Relaxed structures: P63mc GaN(10-10) on P42/mbc SeO2(100)

5 cells of GaN(10-10) on 2 of SeO2(100), with [0001] along [001]; the film is strained by +3.6% and −2.4% in the plane and −0.6% along its normal. The learned potential PET-MAD placed the film on the substrate, for up to three pairs of terminations. DFT then relaxed up to 6 Å on each side of the interface, with the rest of the substrate held and the rest of the film rigid, and the same atoms of each slab alone.

The interface (70 Ga, 70 N, 80 O and 40 Se atoms), relaxed in r2SCAN+rVV10:
260
Lattice="5.0592 0 0 0 16.4874 0 0 0 53.76" pbc="T T F"
O 5.044 2.524 6.58
O 5.044 10.768 6.58
Se 5.049 2.302 8.153
Se 5.049 10.546 8.153
O 1.252 0.961 8.339
O 1.252 9.204 8.339
O 3.795 0.953 8.353
O 3.795 9.197 8.353
O 2.537 3.682 8.511
O 2.537 11.926 8.511
Se 2.529 5.262 8.87
Se 2.529 13.506 8.87
Se 2.516 1.067 9.576
Se 2.516 9.311 9.576
O 2.512 7.723 10.036
O 2.512 15.967 10.036
O 1.21 5.241 10.079
O 3.812 5.259 10.124
O 1.21 13.484 10.079
O 3.812 13.502 10.124
Se 5.05 6.588 10.26
Se 5.05 14.831 10.26
O 5.055 1.466 10.924
O 5.055 9.709 10.924
O 0.01 6.756 11.87
O 0.01 14.999 11.87
Se 5.058 1.723 12.527
Se 5.058 9.966 12.527
O 1.27 3.013 12.588
O 3.791 3.016 12.59
O 1.27 11.256 12.588
O 3.791 11.26 12.59
O 2.53 0.502 12.876
O 2.53 8.746 12.876
Se 2.53 7.13 13.16
Se 2.53 15.373 13.16
Se 2.53 3.008 13.878
Se 2.53 11.251 13.878
O 2.53 4.624 14.163
O 2.53 12.868 14.163
Se 0 5.824 14.466
O 1.265 7.114 14.45
O 3.794 7.114 14.45
Se 0 14.068 14.466
O 1.265 15.357 14.45
O 3.794 15.357 14.45
O 0 2.704 15.078
O 0 10.948 15.078
O 0 5.539 16.083
O 0 13.783 16.083
O 1.265 1.13 16.71
O 3.794 1.13 16.71
Se 0 2.42 16.694
O 1.265 9.374 16.71
O 3.794 9.374 16.71
Se 0 10.664 16.694
O 2.53 3.619 16.998
O 2.53 11.863 16.998
Se 2.53 5.236 17.282
Se 2.53 13.48 17.282
Se 2.53 1.114 18
Se 2.53 9.358 18
O 2.53 7.741 18.285
O 2.53 15.985 18.285
O 1.265 5.252 18.572
O 3.794 5.252 18.572
Se 0 6.542 18.588
O 1.265 13.495 18.572
O 3.794 13.495 18.572
Se 0 14.786 18.588
O 0 1.417 19.2
O 0 9.661 19.2
O 0 6.826 20.204
O 0 15.07 20.204
Se 0 1.702 20.816
O 1.265 2.992 20.832
O 3.794 2.992 20.832
Se 0 9.946 20.816
O 1.265 11.236 20.832
O 3.794 11.236 20.832
O 2.53 0.502 21.119
O 2.53 8.746 21.119
Se 2.53 7.13 21.404
Se 2.53 15.373 21.404
Se 2.53 3.008 22.122
Se 2.53 11.251 22.122
O 2.53 4.619 22.377
O 2.535 12.847 22.439
Se 0 5.817 22.662
O 1.263 7.109 22.682
O 3.797 7.109 22.679
Se 5.057 14.064 22.729
O 1.268 15.355 22.697
O 3.794 15.363 22.688
O 5.027 2.691 23.347
O 0.185 10.744 23.593
O 0 5.493 24.256
O 5.039 13.756 24.322
Se 5.016 2.571 24.972
O 2.514 3.645 25.109
O 1.176 1.259 25.161
O 3.792 1.265 25.158
O 3.639 9.581 25.222
Se 4.969 10.745 25.202
Se 2.514 5.241 25.493
O 2.423 11.976 25.621
O 0.993 9.386 25.846
Se 2.437 13.595 25.79
Se 2.481 1.271 26.408
O 2.482 16.161 26.62
O 1.246 5.163 26.729
O 3.807 5.155 26.718
Se 5.047 6.478 26.747
Se 4.976 15.062 26.727
O 2.647 7.755 26.792
Se 2.538 9.373 26.771
O 3.754 13.749 27.012
O 1.152 13.765 27.025
O 5.004 15.897 28.116
O 5.054 6.809 28.322
N 2.458 9.214 29.794
N 2.469 2.607 29.851
N 2.477 5.923 29.931
N 2.464 12.503 29.892
N 2.473 15.808 29.937
Ga 4.302 15.805 30.016
Ga 4.275 2.622 30.142
Ga 4.302 5.96 30.054
Ga 4.265 12.519 30.138
Ga 4.265 9.194 30.176
Ga 1.898 0.955 30.681
N 5.018 0.973 30.736
Ga 1.904 4.276 30.654
N 5.022 4.285 30.71
Ga 1.888 7.551 30.676
Ga 1.896 10.865 30.663
N 5.017 10.854 30.727
Ga 1.896 14.171 30.669
N 5.019 14.152 30.736
N 5.018 7.593 30.833
N 2.464 0.979 32.611
Ga 4.394 0.968 32.624
N 2.465 4.263 32.596
Ga 4.396 4.274 32.618
N 2.463 7.582 32.61
N 2.462 10.853 32.59
Ga 4.393 10.867 32.649
N 2.462 14.155 32.608
Ga 4.392 14.17 32.622
Ga 4.391 7.566 32.675
Ga 1.887 2.622 33.477
N 5 2.625 33.468
Ga 1.893 5.914 33.468
N 5.007 5.911 33.48
Ga 1.884 9.216 33.484
N 5.002 9.229 33.488
Ga 1.889 12.515 33.473
N 5.002 12.512 33.47
Ga 1.892 15.811 33.472
N 5.005 15.809 33.471
N 2.466 2.622 35.341
Ga 4.407 2.619 35.326
N 2.466 5.919 35.341
Ga 4.407 5.916 35.326
N 2.466 9.217 35.341
Ga 4.407 9.214 35.326
N 2.466 12.514 35.341
Ga 4.407 12.511 35.326
N 2.466 15.812 35.341
Ga 4.407 15.809 35.326
Ga 1.878 0.972 36.224
N 4.996 0.972 36.209
Ga 1.878 4.27 36.224
N 4.996 4.269 36.209
Ga 1.878 7.567 36.224
N 4.996 7.567 36.209
Ga 1.878 10.865 36.224
N 4.996 10.864 36.209
Ga 1.878 14.162 36.224
N 4.996 14.162 36.209
N 2.466 0.973 38.08
Ga 4.407 0.97 38.065
N 2.466 4.27 38.08
Ga 4.407 4.268 38.065
N 2.466 7.568 38.08
Ga 4.407 7.565 38.065
N 2.466 10.865 38.08
Ga 4.407 10.863 38.065
N 2.466 14.163 38.08
Ga 4.407 14.16 38.065
N 4.996 2.62 38.948
N 4.996 5.918 38.948
N 4.996 9.215 38.948
N 4.996 12.513 38.948
N 4.996 15.81 38.948
Ga 1.878 2.621 38.963
Ga 1.878 5.918 38.963
Ga 1.878 9.216 38.963
Ga 1.878 12.513 38.963
Ga 1.878 15.811 38.963
N 2.466 2.622 40.818
Ga 4.407 2.619 40.803
N 2.466 5.919 40.818
Ga 4.407 5.916 40.803
N 2.466 9.217 40.818
Ga 4.407 9.214 40.803
N 2.466 12.514 40.818
Ga 4.407 12.511 40.803
N 2.466 15.812 40.818
Ga 4.407 15.809 40.803
Ga 1.878 0.972 41.701
N 4.996 0.972 41.686
Ga 1.878 4.27 41.701
N 4.996 4.269 41.686
Ga 1.878 7.567 41.701
N 4.996 7.567 41.686
Ga 1.878 10.865 41.701
N 4.996 10.864 41.686
Ga 1.878 14.162 41.701
N 4.996 14.162 41.686
N 2.478 0.971 43.556
Ga 4.424 0.971 43.552
N 2.478 4.268 43.556
Ga 4.424 4.268 43.552
N 2.478 7.566 43.556
Ga 4.424 7.566 43.552
N 2.478 10.863 43.556
Ga 4.424 10.863 43.552
N 2.478 14.161 43.556
Ga 4.424 14.16 43.552
Ga 1.866 2.62 44.386
N 4.995 2.619 44.421
Ga 1.866 5.917 44.386
N 4.995 5.917 44.421
Ga 1.866 9.215 44.386
N 4.995 9.214 44.421
Ga 1.866 12.512 44.386
N 4.995 12.512 44.421
Ga 1.866 15.81 44.386
N 4.995 15.809 44.421
N 2.496 2.619 46.295
N 2.496 5.917 46.295
N 2.496 9.214 46.295
N 2.496 12.512 46.295
N 2.496 15.809 46.295
Ga 4.43 2.62 46.354
Ga 4.43 5.917 46.354
Ga 4.43 9.215 46.354
Ga 4.43 12.512 46.354
Ga 4.43 15.809 46.354
Ga 1.737 0.97 46.885
Ga 1.737 4.268 46.885
Ga 1.737 7.565 46.885
Ga 1.737 10.863 46.885
Ga 1.737 14.16 46.885
N 4.999 0.97 47.125
N 4.999 4.268 47.125
N 4.999 7.565 47.125
N 4.999 10.863 47.125
N 4.999 14.16 47.125

The strained slab of P63mc GaN(10-10) alone (70 Ga and 70 N atoms), relaxed in r2SCAN+rVV10:
140
Lattice="5.0592 0 0 0 16.4874 0 0 0 30.24" pbc="T T F"
N 2.463 2.6 6.522
N 2.463 5.897 6.522
N 2.464 9.195 6.522
N 2.463 12.492 6.522
N 2.463 15.79 6.522
Ga 4.263 2.6 6.736
Ga 4.263 5.897 6.736
Ga 4.263 9.195 6.736
Ga 4.263 12.492 6.736
Ga 4.263 15.79 6.736
Ga 1.895 0.951 7.278
N 5.019 0.951 7.339
Ga 1.895 4.249 7.277
N 5.019 4.248 7.339
Ga 1.895 7.546 7.278
N 5.019 7.546 7.339
Ga 1.895 10.844 7.278
N 5.019 10.843 7.339
Ga 1.895 14.141 7.278
N 5.019 14.141 7.339
N 2.459 0.951 9.218
Ga 4.386 0.951 9.242
N 2.458 4.249 9.219
Ga 4.386 4.248 9.242
N 2.458 7.546 9.219
Ga 4.386 7.546 9.242
N 2.459 10.844 9.219
Ga 4.386 10.843 9.242
N 2.458 14.142 9.219
Ga 4.386 14.141 9.242
Ga 1.886 2.6 10.081
N 4.999 2.6 10.076
Ga 1.886 5.898 10.081
N 4.999 5.897 10.076
Ga 1.885 9.195 10.081
N 4.999 9.194 10.076
Ga 1.886 12.493 10.08
N 4.999 12.492 10.076
Ga 1.885 15.79 10.081
N 4.999 15.789 10.076
N 2.461 2.602 11.947
Ga 4.402 2.599 11.932
N 2.461 5.899 11.947
Ga 4.402 5.896 11.932
N 2.461 9.197 11.947
Ga 4.402 9.194 11.932
N 2.461 12.494 11.947
Ga 4.402 12.491 11.932
N 2.461 15.792 11.947
Ga 4.402 15.789 11.932
Ga 1.873 0.952 12.83
N 4.991 0.952 12.815
Ga 1.873 4.25 12.83
N 4.991 4.249 12.815
Ga 1.873 7.547 12.83
N 4.991 7.547 12.815
Ga 1.873 10.845 12.83
N 4.991 10.844 12.815
Ga 1.873 14.142 12.83
N 4.991 14.142 12.815
N 2.461 0.953 14.685
Ga 4.402 0.95 14.67
Ga 4.402 4.248 14.67
N 2.461 4.25 14.685
N 2.461 7.548 14.685
Ga 4.402 7.545 14.67
N 2.461 10.845 14.685
Ga 4.402 10.843 14.67
N 2.461 14.143 14.685
Ga 4.402 14.14 14.67
Ga 1.873 2.601 15.568
N 4.991 2.6 15.553
Ga 1.873 5.898 15.568
N 4.991 5.898 15.553
Ga 1.873 9.196 15.568
N 4.991 9.195 15.553
Ga 1.873 12.493 15.568
N 4.991 12.493 15.553
Ga 1.873 15.791 15.568
N 4.991 15.79 15.553
N 2.461 2.602 17.423
Ga 4.402 2.599 17.408
N 2.461 5.899 17.423
Ga 4.402 5.896 17.408
N 2.461 9.197 17.423
Ga 4.402 9.194 17.408
N 2.461 12.494 17.423
Ga 4.402 12.491 17.408
N 2.461 15.792 17.423
Ga 4.402 15.789 17.408
Ga 1.873 0.952 18.306
N 4.991 0.952 18.291
Ga 1.873 4.25 18.306
N 4.991 4.249 18.291
Ga 1.873 7.547 18.306
N 4.991 7.547 18.291
Ga 1.873 10.845 18.306
N 4.991 10.844 18.291
Ga 1.873 14.142 18.306
N 4.991 14.142 18.291
N 2.473 0.951 20.161
Ga 4.419 0.951 20.158
N 2.473 4.248 20.161
Ga 4.419 4.248 20.158
N 2.473 7.546 20.161
Ga 4.419 7.546 20.158
N 2.473 10.843 20.161
Ga 4.419 10.843 20.158
N 2.473 14.14 20.161
Ga 4.419 14.14 20.158
Ga 1.861 2.6 20.992
N 4.99 2.599 21.026
Ga 1.861 5.897 20.992
N 4.99 5.897 21.026
Ga 1.861 9.195 20.992
N 4.99 9.194 21.026
Ga 1.861 12.492 20.992
N 4.99 12.492 21.026
Ga 1.861 15.79 20.992
N 4.99 15.789 21.026
N 2.491 2.599 22.9
N 2.491 5.896 22.9
N 2.491 9.194 22.9
N 2.491 12.492 22.9
N 2.491 15.789 22.9
Ga 4.425 2.6 22.959
Ga 4.425 5.897 22.959
Ga 4.425 9.194 22.959
Ga 4.425 12.492 22.959
Ga 4.425 15.79 22.959
Ga 1.732 0.95 23.49
Ga 1.732 4.248 23.49
Ga 1.732 7.545 23.49
Ga 1.732 10.843 23.49
Ga 1.732 14.14 23.49
N 4.994 0.95 23.73
N 4.994 4.248 23.73
N 4.994 7.545 23.73
N 4.994 10.843 23.73
N 4.994 14.14 23.73
